Relaxed structures: amorphous Si90B5Mg5 oxynitride with 74% N

A learned potential made each cell by melting and quenching, and DFT then relaxed it at 0 K.

A cell of the glass, with its volume free (B2Mg2N44O15Si38), relaxed in r2SCAN+rVV10:
101
Lattice="10.5334 0 0 0 10.5334 0 0 0 10.5334" pbc="T T T"
N 8.033 2.351 0.007
Si 8.776 0.809 0.2
Si 7.768 5.528 0.188
Si 7.092 8.839 0.399
B 4.569 9.918 0.386
N 4.438 5.895 0.539
N 7.069 7.067 0.473
Si 3.608 1.951 0.597
Si 5.389 7.191 0.606
N 4.035 3.567 0.712
O 9.279 5.424 0.748
N 5.406 8.823 0.837
N 4.904 0.753 0.877
N 7.622 10.349 1.012
O 10.037 1.047 1.185
O 2.143 1.665 1.235
N 6.81 4.486 1.211
Si 1.011 0.466 1.328
N 2.297 7.856 1.489
Si 7.872 3.168 1.589
Si 5.096 4.596 1.651
Si 6.389 0.692 1.881
N 10.215 7.81 1.861
Si 9.887 5.136 2.258
Si 1.061 6.95 2.299
N 9.332 3.515 2.486
N 1.028 5.292 2.46
N 6.979 2.123 2.637
Si 2.268 8.865 2.938
N 1.43 10.355 2.855
O 7.674 8.281 2.95
Si 9.212 7.721 3.153
O 6.005 10.286 3.17
N 4.699 4.791 3.302
N 3.81 8.982 3.444
O 3.741 1.234 3.541
N 9.046 6.067 3.524
Mg 2.422 4.319 3.673
N 1.272 2.49 3.816
Si 2.109 1.064 3.897
Si 10.188 2.93 3.895
Si 4.53 10.37 3.866
N 1.629 7.612 4.03
Si 6.705 8.423 4.234
Si 7.375 2.614 4.302
N 7.302 4.337 4.614
Si 5.79 5.285 4.57
N 8.934 2.047 4.735
N 5.861 7.049 4.685
N 9.834 8.43 4.652
Mg 3.774 7.549 4.848
Si 8.8 5.213 4.965
B 0.602 7.89 5.024
N 10.218 4.231 5.129
N 7.466 9.672 5.16
N 2.259 0.358 5.499
N 6.358 1.926 5.535
N 4.936 10.124 5.502
Si 9.059 9.469 5.751
Si 6.442 0.23 5.983
N 2.362 4.692 6.012
N 5.22 4.651 6.156
N 9.904 0.297 6.364
Si 9.459 1.994 6.405
Si 0.87 4.006 6.375
N 0.689 7.651 6.518
Si 3.524 10.164 6.495
Si 1.024 0.689 6.629
Si 5.768 3.086 6.625
N 8.758 5.935 6.566
O 3.259 8.466 6.655
N 0.624 2.344 6.8
O 4.008 2.701 6.973
Si 3.691 4.432 6.963
Si 9.642 7.253 7.256
N 8.807 8.684 7.286
O 7.138 0.244 7.466
N 8.557 3.019 7.536
Si 1.839 8.381 7.547
O 4.427 0.322 7.721
O 0.217 4.742 7.814
Si 8.977 4.732 7.818
N 1.867 10.179 7.81
Si 4.443 1.816 8.349
Si 8.096 9.777 8.33
N 5.973 2.63 8.352
O 3.819 4.765 8.564
O 9.91 6.691 8.817
Si 7.538 3.045 9.008
Si 0.899 6.048 9.143
N 1.798 7.589 9.055
N 7.87 4.769 9.152
O 9.068 0.183 9.257
O 7.156 8.961 9.323
Si 2.402 0.152 9.388
N 3.171 1.71 9.459
N 3.538 9.534 10.018
N 1.688 5.059 10.139
Si 3.322 4.827 10.179
Si 2.15 8.546 10.503
N 1.196 10.044 10.465

A cell of the glass, with its volume free (B2Mg2N44O15Si38), relaxed in r2SCAN+rVV10:
101
Lattice="10.3003 0 0 0 10.3003 0 0 0 10.3003" pbc="T T T"
Si 5.049 3.834 0.331
N 2.983 1.785 0.407
N 8.098 6.146 0.42
Si 5.534 8.889 0.449
Si 8.908 1.89 0.528
O 5.711 5.301 0.454
N 5.553 0.353 0.589
N 9.573 8.34 0.696
Si 1.544 0.818 0.905
O 1.385 3.966 0.854
Si 9.677 6.698 0.952
N 2.686 6.955 1.048
N 10.068 0.825 1.185
Si 6.67 6.236 1.336
Si 4.421 1.362 1.39
O 6.072 7.783 1.529
N 4.524 3.078 1.745
Si 2.647 3.276 1.746
Si 10.197 9.46 1.749
O 1.573 9.728 1.829
N 7.93 2.489 1.85
O 1.812 2.008 2.443
N 0.048 6.333 2.493
Si 2.876 6.614 2.61
O 4.315 0.542 2.773
N 6.917 5.323 2.786
Si 7.891 3.908 2.913
N 2.388 4.639 3.007
O 4.431 6.314 3.05
O 9.533 3.997 3.156
Si 0.608 4.857 3.166
Si 7.779 1.583 3.356
N 9.754 9 3.38
N 6.953 0.142 3.67
Mg 0.871 0.8 3.724
Si 5.513 5.414 3.849
Si 0.261 7.522 3.818
N 2.034 7.61 3.839
Si 5.246 0.027 4.009
O 9.179 1.045 4.042
N 7.181 2.96 4.193
N 4.697 3.999 4.412
Si 8.479 9.723 4.472
N 4.723 8.819 4.563
N 2.383 0.109 4.795
Si 3.028 4.389 4.831
O 0.964 4.997 4.787
Si 2.9 8.785 4.973
Si 5.743 2.873 5.104
N 9.653 6.864 5.232
N 4.866 1.274 5.262
N 5.992 6.186 5.272
N 7.49 8.458 5.266
Si 5.932 7.927 5.416
N 2.334 2.958 5.562
Si 2.984 1.325 5.729
Si 0.043 5.5 6.036
N 3.38 5.671 5.964
N 9.405 9.606 6.013
Si 8.817 7.986 6.276
Si 4.968 6.059 6.636
N 2.719 8.378 6.556
O 0.738 1.39 6.733
N 5.951 2.809 6.802
N 10.01 3.961 6.797
Si 1.147 2.987 6.852
Si 2.556 6.81 6.971
Si 9.633 0.577 7.099
Si 5.122 1.331 7.053
N 5.45 7.72 7.083
N 0.989 6.231 7.183
N 8.46 1.691 7.425
N 3.461 1.337 7.461
Si 8.918 3.172 7.952
N 5.122 5.069 8.012
N 8.913 7.274 8.014
N 5.867 0.215 8.082
Si 6.234 3.817 8.118
N 7.796 4.512 8.202
Si 5.349 8.826 8.337
O 9.981 9.867 8.414
N 1.687 3.172 8.505
Si 0.341 6.993 8.492
N 3.126 6.377 8.589
B 3.939 5.249 8.825
Si 2.546 1.665 8.918
B 0.947 9.557 8.95
Si 8.457 5.833 9.058
N 1.34 8.208 9.127
N 1.651 0.351 9.483
Si 6.358 1.09 9.545
N 5.935 2.789 9.519
O 6.638 8.631 9.489
Mg 8.517 9.134 9.48
N 9.526 3.038 9.684
Si 0.669 3.973 9.705
N 10.253 5.706 9.659
N 4.235 8.594 9.665
O 3.714 4.328 9.83
Si 2.852 7.551 9.839
O 7.927 0.817 9.98

A cell of the glass, with its volume free (B2Mg2N42O16Si37), relaxed in r2SCAN+rVV10:
99
Lattice="10.2871 0 0 0 10.2871 0 0 0 10.2871" pbc="T T T"
O 10.198 8.149 0.102
N 2.736 3.974 0.311
N 6.335 8.048 0.348
Si 8.928 2.263 0.364
N 0.184 5.409 0.434
Si 0.947 6.931 0.483
N 3.804 8.744 0.632
Si 5.94 6.397 0.797
O 8.687 3.755 1.028
N 1.437 10.092 1.042
N 5.681 0.487 1.163
Si 5.339 9.092 1.303
O 4.386 6.3 1.405
N 9.282 1.219 1.605
Mg 9.792 9.552 1.571
Si 2.474 9 1.692
Si 9.914 4.459 1.828
Si 2.362 3.583 1.909
N 1.785 7.37 1.924
N 6.86 5.71 2.011
O 0.786 3.312 2.091
N 6.454 2.792 2.287
Si 3.146 6.404 2.477
Si 6.122 1.254 2.678
N 3.467 2.532 2.677
Si 6.393 4.313 2.714
N 2.804 4.843 3.003
N 8.365 8.441 2.977
N 5.767 8.844 3.024
B 7.226 9.292 3.086
Si 9.027 1.125 3.245
N 2.795 9.688 3.217
N 9.506 5.08 3.336
Mg 8.1 6.538 3.327
N 7.428 0.397 3.386
Si 3.218 1.057 3.463
N 10.062 9.988 3.778
Si 3.881 3.876 3.917
O 3.522 7.082 3.879
N 4.864 0.892 4.138
B 9.121 8.922 4.111
N 5.511 4.484 4.225
Si 1.385 9.899 4.312
N 9.075 2.323 4.449
N 1.92 1.221 4.565
Si 9.524 4.013 4.643
Si 5.183 9.399 4.578
O 7.024 6.667 5.144
Si 2.921 7.56 5.306
N 3.538 3.13 5.44
N 1.451 8.501 5.356
Si 6.55 5.084 5.548
N 8.926 8.436 5.488
O 4.068 8.679 5.545
N 0.82 3.904 5.573
N 8.019 4.176 5.634
Si 4.812 1.964 5.652
Si 1.842 2.498 5.683
Si 8.047 2.435 5.904
N 6.378 9.393 5.879
O 0.144 6.304 6.096
Si 0.074 7.919 6.213
Si 7.349 8.001 6.163
N 6.451 1.854 6.25
N 2.834 6.142 6.37
Si 1.29 5.266 6.535
N 4.271 0.853 6.822
N 5.801 5.303 7.049
Si 5.918 0.316 7.06
N 1.521 1.666 7.128
O 9.008 1.788 7.073
Si 4.195 5.759 7.492
Si 2.897 0.718 7.786
N 7.122 7.574 7.827
O 10.268 8.194 7.792
Si 0.022 1.752 8.08
O 0.974 4.91 8.224
Si 6.99 5.835 8.31
O 4.321 7.243 8.306
N 3.528 4.461 8.379
N 8.48 5.21 8.462
N 2.601 9.491 8.592
N 6.045 10.204 8.716
N 0.226 0.346 9.033
Si 9.86 9.088 9.043
Si 6.88 8.699 9.121
Si 9.743 4.591 9.232
N 2.869 1.569 9.316
Si 3.312 8.101 9.29
N 10.012 2.881 9.361
Si 2.286 5.114 9.382
O 8.334 9.343 9.402
Si 3.687 3.061 9.467
O 5.226 2.57 9.582
N 2.18 6.806 9.599
O 6.051 5.644 9.652
Si 1.793 0.311 9.823
O 7.611 1.786 9.836
Si 6.109 1.236 9.94

A cell of the glass, with its volume free (B2Mg2N44O15Si38), relaxed in r2SCAN+rVV10:
101
Lattice="10.3855 0 0 0 10.3855 0 0 0 10.3855" pbc="T T T"
O 3.643 0.069 0.137
N 0.346 3.993 0.116
Si 2.113 3.97 0.3
N 5.462 5.429 0.319
O 5.658 2.568 0.724
N 2.288 2.4 0.949
Si 4.085 6.39 0.868
N 9.285 9.101 0.966
Si 0.712 1.618 1.075
N 2.641 5.465 1.102
Si 5.856 8.135 1.132
Si 0.74 9.164 1.082
Si 7.272 2.615 1.172
Si 3.128 0.902 1.434
N 7.979 4.177 1.393
Si 1.115 6.282 1.362
Si 9.692 4.005 1.507
Si 6.789 5.418 1.549
N 7.278 7.051 1.564
N 1.471 0.207 1.711
N 9.907 2.375 2.093
N 1.113 7.825 2.111
N 6.623 9.386 2.086
Si 8.175 8.397 2.168
N 0.043 5.32 2.318
N 4.629 7.309 2.259
N 7.391 1.544 2.51
N 4.339 0.859 2.65
Si 6.003 0.439 2.748
N 5.971 5.081 3.021
Si 8.961 1.485 3.251
O 9.81 0.133 3.574
N 9.067 7.992 3.618
Si 5.344 6.566 3.651
Si 0.434 7.834 3.669
Si 10.135 5.266 3.993
O 2.379 3.139 4.253
B 5.738 4.468 4.306
N 8.4 5.464 4.253
Mg 3.302 1.452 4.378
O 6.28 0.218 4.467
N 10.026 3.67 4.529
N 6.468 7.689 4.48
N 0.815 6.435 4.657
Si 8.085 7.057 4.745
N 6.491 3.302 4.849
N 1.238 8.861 4.808
O 8.662 1.809 4.923
Si 8.257 3.897 5.024
N 4.927 5.503 5.014
Si 0.274 10.229 4.979
Si 1.085 2.951 5.132
O 4.229 9.159 5.132
Si 5.88 9.118 5.193
O 1.097 1.228 5.255
Si 5.988 1.837 5.635
Si 1.573 7.445 5.866
N 4.437 1.432 6.096
N 9.489 9.916 6.229
N 8.534 7.141 6.417
N 3.211 7.17 6.399
Si 8.741 1.066 6.455
Si 4.117 5.683 6.494
N 7.088 1.141 6.71
O 3.499 4.229 6.74
N 8.415 4.222 6.656
Si 3.994 8.701 6.706
N 1.042 3.562 6.758
N 5.878 9.03 6.992
Si 9.512 8.378 7.091
N 0.757 7.746 7.301
Si 9.843 3.642 7.419
Si 8.403 5.712 7.557
Si 3.973 0.966 7.674
N 9.501 1.979 7.688
Si 2.451 3.49 7.706
Si 6.578 0.062 7.914
N 3.378 9.674 7.939
O 4.808 5.99 7.979
O 2.799 1.96 8.137
N 9.783 5.022 8.419
O 5.619 3.574 8.625
Mg 5.975 7.591 8.57
N 5.367 0.937 8.728
N 7.206 5.971 8.654
N 9.324 8.183 8.78
N 8.054 10.352 8.8
Si 5.84 5.131 9.033
Si 0.569 7.723 9.03
O 2.541 4.257 9.134
Si 8.955 1.394 9.183
Si 6.029 2.286 9.515
B 0.031 5.167 9.648
Si 3.219 9.145 9.669
N 7.717 2.253 9.936
N 1.53 8.83 9.931
Si 8.375 9.036 9.856
O 6.776 8.605 10.021
O 10.259 1.129 10.12
N 0.49 6.419 10.132
N 4.326 7.869 10.212

A cell of the glass, with its volume free (B2Mg3N42O15Si36), relaxed in r2SCAN+rVV10:
98
Lattice="10.3754 0 0 0 10.3754 0 0 0 10.3754" pbc="T T T"
N 4.285 5.86 0.073
Si 7.262 0.563 0.179
O 1.819 5.754 0.342
N 8.85 6.07 0.336
Si 6.652 3.562 0.424
N 6.254 9.639 0.524
Si 2.773 1.751 0.589
Si 1.823 7.462 0.688
Si 9.291 7.604 0.702
O 0.527 10.044 1.014
N 4.171 0.941 1.304
N 8.454 0.885 1.406
N 5.265 3.592 1.439
Mg 10.351 5.253 1.405
N 6 6.985 1.416
N 3.348 8.116 1.395
Si 4.283 6.728 1.586
N 0.4 7.446 1.624
N 7.832 3.647 1.744
Si 6.605 8.591 1.787
Si 9.315 9.924 1.936
N 1.651 1.868 1.97
N 8.379 8.48 1.993
Si 4.053 9.641 2.013
Si 4.978 2.09 2.254
Si 1.272 0.288 2.51
Si 7.977 2.117 2.512
Si 4.753 4.376 2.893
N 3.652 5.704 2.869
Si 7.657 4.759 3.05
N 5.516 9.297 3.026
N 6.407 1.585 3.061
N 2.726 10.001 3.05
Si 2.26 2.635 3.43
N 3.905 2.965 3.353
N 10.198 10.274 3.36
N 9.214 5.198 3.465
N 1.289 4.093 3.573
Mg 9.767 7.318 3.607
N 9.087 2.351 3.811
N 6.15 4.795 3.876
Si 2.333 5.453 4.01
Si 6.147 0.195 4.102
Si 9.99 3.862 4.252
O 1.538 6.882 4.356
Si 3.194 0.132 4.631
Si 9.231 0.775 4.581
O 2.153 1.486 4.669
N 7.703 10.265 4.825
O 8.436 7.639 4.885
N 4.772 0.67 5.138
O 3.101 9.021 5.277
O 2.933 4.976 5.432
Si 1.956 7.938 5.606
Si 5.928 4.672 5.667
N 10.062 3.779 5.928
Si 7.854 8.727 5.864
O 0.65 8.806 5.876
N 10.122 0.911 6.019
O 5.053 3.33 5.966
O 7.443 4.484 6.081
O 6.36 8.36 6.446
Si 4.919 1.793 6.493
N 5.103 5.901 6.578
Si 3.382 5.675 6.837
Si 10.196 2.361 6.932
Si 10.249 9.809 6.896
Si 8.782 4.331 6.999
N 2.488 7.132 6.986
O 6.311 1.465 7.248
N 8.796 9.037 7.23
Si 5.704 7.252 7.467
N 3.639 1.743 7.699
O 2.711 9.832 7.656
O 1.15 2.574 7.834
N 8.724 2.715 7.775
N 9.147 5.586 7.944
N 3.005 4.686 8.164
Si 2.95 8.276 8.232
Si 2.627 3.016 8.324
B 2.983 0.606 8.353
Si 7.478 1.737 8.368
N 4.573 8.087 8.413
N 0.007 10.256 8.529
B 8.971 9.571 8.676
N 6.805 7.071 8.858
N 7.862 0.168 8.987
Mg 6.256 9.126 8.98
Si 8.137 5.845 9.184
N 1.8 8.299 9.571
N 2.378 0.655 9.695
N 6.765 4.816 9.729
Si 1.105 9.875 9.716
O 9.159 8.651 9.847
Si 3.026 4.905 9.894
N 6.76 2.107 9.952
N 2.799 3.207 10.079
Si 5.916 6.241 10.13

A cell of the glass, with its volume free (B2Mg2N44O15Si38), relaxed in r2SCAN+rVV10:
101
Lattice="10.6039 0 0 0 10.6039 0 0 0 10.6039" pbc="T T T"
N 5.802 3.198 0.046
Si 8.837 3.578 0.037
N 5.457 7.532 0.012
Si 2.373 9.739 0.247
N 9.26 5.117 0.404
Si 0.564 1.515 0.498
O 9.238 8.878 0.833
N 1.474 4.898 0.943
Si 10.563 7.911 1.036
Si 2.407 3.439 1.131
O 3.662 10.227 1.126
N 1.118 9.18 1.312
N 3.622 6.776 1.377
N 9.956 0.878 1.505
N 8.112 2.951 1.491
Si 5.493 6.649 1.53
Si 6.502 3.643 1.639
N 6.494 5.331 1.597
N 1.431 2.278 1.846
Si 2.558 5.584 2.039
Mg 8.503 5.956 2.131
O 3.455 4.181 2.17
Si 0.158 10.222 2.226
N 10.317 6.983 2.402
Si 8.921 1.873 2.534
O 5.779 10.144 2.625
Si 4.187 10.337 2.686
O 8.035 0.666 3.017
N 5.286 7.279 3.138
Si 3.601 7.57 3.104
N 6.259 3.173 3.513
N 2.301 6.466 3.469
N 3.203 9.151 3.505
N 0.895 0.239 3.577
N 4.091 1.177 3.619
Si 0.905 2.019 3.553
Si 7.071 10.154 3.664
Si 0.645 6.94 3.815
N 7.729 8.674 3.814
N 9.892 2.547 3.872
N 7.553 5.973 4.177
Si 6.66 7.49 4.203
Si 5.544 1.787 4.377
Si 1.82 9.696 4.506
Si 6.855 4.415 4.642
N 1.955 2.583 4.84
N 0.785 8.389 4.776
N 6.56 0.561 5.053
Si 3.142 1.34 5.063
N 10.539 6.099 5.122
Si 8.864 5.859 5.43
Si 9.41 2.911 5.58
N 8.292 4.179 5.589
N 2.426 0.017 5.748
O 5.611 4.497 5.713
O 6.029 7.584 5.692
N 4.516 1.989 6.003
Si 0.018 7.66 6.186
O 8.8 1.557 6.26
Si 1.72 3.274 6.429
Si 7.521 0.596 6.536
N 8.925 7.191 6.559
N 0.015 3.476 6.672
Si 4.636 3.632 6.669
N 3.087 4.386 6.753
O 7.995 9.691 6.824
Si 5.316 8.062 7.049
N 4.69 9.598 7.063
O 4.028 7.032 7.166
Mg 2.656 9.439 7.332
Si 4.943 0.587 7.357
N 0.79 8.497 7.48
Si 8.064 8.239 7.592
N 6.473 1.206 7.819
Si 3.226 5.766 7.797
N 1.711 2.386 7.974
O 1.771 6.308 8.082
N 5.216 3.52 8.269
N 6.508 7.832 8.271
Si 0.279 3.234 8.409
O 3.849 0.898 8.544
Si 1.243 7.644 8.846
O 8.981 8.361 8.921
Si 6.465 2.556 8.99
O 0.355 4.7 9.028
Si 2.638 1.711 9.217
N 8.12 2.837 9.226
B 9.019 1.663 9.433
N 3.861 5.584 9.434
N 9.012 0.35 9.482
B 6.342 8.206 9.693
N 2.726 8.421 9.683
Si 4.482 3.974 9.772
N 10.271 2.511 9.981
Si 8.591 9.492 10.02
N 1.696 0.588 10.159
N 0.425 7.096 10.234
N 3.129 2.965 10.274
Si 3.838 7.13 10.272
O 6.997 9.265 10.252
Si 0.21 5.426 10.485
